Relaxed surfaces of Y3MnCo8 (R-3m)

Miller indices refer to the conventional cell with roughly a = 5.0 Å, c = 24.6 Å. A slab's termination, or an adsorbate's site, needn't be the most stable one. Unless it was free, the lattice is the bulk crystal's, which may come from another functional.

A (0001) slab with H added as an adsorbate (64 Co, 1 H, 8 Mn and 24 Y atoms, net moment 118.3 μB), relaxed in r2SCAN with the first 50 atoms held:
97
Lattice="5.0626 8.7687 0 -5.0626 8.7687 0 0 0 31.3839" pbc="T T F"
Mn 0 8.709 6.521
Mn 0 17.478 6.521
Y 0 5.667 6.992
Y -2.531 10.413 6.981
Y 2.531 10.413 6.981
Y 0 14.436 6.992
Co 0 1.501 8.466
Co -1.184 3.607 8.543
Co 1.184 3.607 8.543
Co -2.531 5.93 8.508
Co 2.531 5.93 8.508
Co -3.759 8.001 8.455
Co -1.304 8.001 8.455
Co 1.304 8.001 8.455
Co 3.759 8.001 8.455
Co 0 10.27 8.466
Co -1.184 12.376 8.543
Co 1.184 12.376 8.543
Co 0 0.039 10.333
Co -2.531 4.403 10.301
Co 2.531 4.403 10.301
Y 0 5.866 10.341
Co 0 8.808 10.333
Y 0 14.635 10.341
Y -2.531 10.236 10.374
Y 2.531 10.236 10.374
Co -2.531 7.31 10.505
Co 2.531 7.31 10.505
Co 0 2.917 10.564
Co 0 11.685 10.564
Co 0 1.439 12.348
Co -1.298 3.687 12.34
Co 1.298 3.687 12.34
Co -2.531 5.783 12.32
Co 2.531 5.783 12.32
Co -3.828 8.054 12.323
Co -1.235 8.054 12.323
Co 1.235 8.054 12.323
Co 3.828 8.054 12.323
Co 0 10.208 12.348
Co -1.298 12.456 12.34
Co 1.298 12.456 12.34
Y 0 5.842 13.766
Y -2.531 10.237 13.796
Y 2.531 10.237 13.796
Y 0 14.611 13.766
Mn -2.531 7.311 14.422
Mn 2.531 7.311 14.422
Mn 0 2.92 14.462
Mn 0 11.688 14.462
Y 0 0 15.123
Y -2.52 4.385 15.111
Y 2.52 4.385 15.111
Y 0 8.783 15.125
Co -1.27 6.567 16.506
Co 1.27 6.567 16.506
Co 0 13.073 16.509
Co -1.241 15.301 16.539
Co 1.241 15.301 16.539
Co 0 4.335 16.577
Co -2.528 8.81 16.562
Co 2.528 8.81 16.562
Co -3.782 10.922 16.571
Co -1.293 10.93 16.592
Co 1.293 10.93 16.592
Co 3.782 10.922 16.571
Co 0 6.028 18.373
Co -2.529 7.265 18.392
Co 2.529 7.265 18.392
Co 0 14.378 18.394
Co 0 2.546 18.486
Y -2.428 4.337 18.55
Y 2.428 4.337 18.55
Co 0 11.67 18.456
Y 0 8.805 18.603
Co -2.577 10.175 18.569
Co 2.577 10.175 18.569
Y 0 17.32 18.582
Co 0 4.298 20.449
Co -1.228 6.398 20.392
Co 1.228 6.398 20.392
Co 0 13.169 20.389
Co -2.531 8.549 20.458
Co 2.531 8.549 20.458
Co -3.815 10.902 20.466
Co -1.207 10.928 20.467
Co 1.207 10.928 20.467
Co 3.815 10.902 20.466
Co -1.309 15.249 20.455
Co 1.309 15.249 20.455
H 0 14.611 21.51
Y -2.465 4.418 21.948
Y 2.465 4.418 21.948
Y 0 8.363 21.958
Y 0 17.281 21.965
Mn -2.477 10.145 22.383
Mn 2.477 10.145 22.383

A (0001) slab (64 Co, 8 Mn and 24 Y atoms, net moment 118.4 μB), relaxed in r2SCAN with the first 50 atoms held:
96
Lattice="5.0626 8.7687 0 -5.0626 8.7687 0 0 0 31.3839" pbc="T T F"
Mn 0 8.709 6.521
Mn 0 17.478 6.521
Y 0 5.667 6.992
Y -2.531 10.413 6.981
Y 2.531 10.413 6.981
Y 0 14.436 6.992
Co 0 1.501 8.466
Co -1.184 3.607 8.543
Co 1.184 3.607 8.543
Co -2.531 5.93 8.508
Co 2.531 5.93 8.508
Co -3.759 8.001 8.455
Co -1.304 8.001 8.455
Co 1.304 8.001 8.455
Co 3.759 8.001 8.455
Co 0 10.27 8.466
Co -1.184 12.376 8.543
Co 1.184 12.376 8.543
Co 0 0.039 10.333
Co -2.531 4.403 10.301
Co 2.531 4.403 10.301
Y 0 5.866 10.341
Co 0 8.808 10.333
Y 0 14.635 10.341
Y -2.531 10.236 10.374
Y 2.531 10.236 10.374
Co -2.531 7.31 10.505
Co 2.531 7.31 10.505
Co 0 2.917 10.564
Co 0 11.685 10.564
Co 0 1.439 12.348
Co -1.298 3.687 12.34
Co 1.298 3.687 12.34
Co -2.531 5.783 12.32
Co 2.531 5.783 12.32
Co -3.828 8.054 12.323
Co -1.235 8.054 12.323
Co 1.235 8.054 12.323
Co 3.828 8.054 12.323
Co 0 10.208 12.348
Co -1.298 12.456 12.34
Co 1.298 12.456 12.34
Y 0 5.842 13.766
Y -2.531 10.237 13.796
Y 2.531 10.237 13.796
Y 0 14.611 13.766
Mn -2.531 7.311 14.422
Mn 2.531 7.311 14.422
Mn 0 2.92 14.462
Mn 0 11.688 14.462
Y 0 0.002 15.129
Y -2.522 4.385 15.112
Y 2.522 4.387 15.112
Y -0.001 8.785 15.121
Co -1.262 6.563 16.497
Co 1.263 6.564 16.5
Co -0.001 13.074 16.509
Co -1.243 15.31 16.543
Co 1.242 15.308 16.543
Co 0.001 4.331 16.579
Co -2.528 8.825 16.561
Co 2.526 8.826 16.562
Co -3.783 10.929 16.574
Co -1.293 10.933 16.591
Co 1.292 10.93 16.59
Co 3.784 10.928 16.572
Co -0.001 6.042 18.377
Co -2.495 7.28 18.372
Co 2.502 7.285 18.379
Co -0.004 14.387 18.399
Co -0.002 2.543 18.493
Co 0.002 11.671 18.458
Y -2.428 4.345 18.555
Y 2.428 4.344 18.553
Y 0 8.812 18.607
Co -2.571 10.186 18.579
Co 2.574 10.188 18.575
Y 0.001 17.318 18.605
Co -1.228 6.378 20.397
Co 1.225 6.377 20.387
Co 0.002 13.163 20.355
Co -1.291 15.22 20.436
Co 1.295 15.226 20.434
Co -0.001 4.275 20.468
Co -2.536 8.519 20.467
Co 2.537 8.525 20.472
Co -3.829 10.874 20.472
Co -1.21 10.898 20.474
Co 1.209 10.896 20.476
Co 3.82 10.871 20.475
Y -2.522 4.424 21.957
Y 2.52 4.418 21.952
Y -0.001 8.352 21.964
Y -0.002 17.16 22.001
Mn -2.502 10.118 22.388
Mn 2.5 10.125 22.395
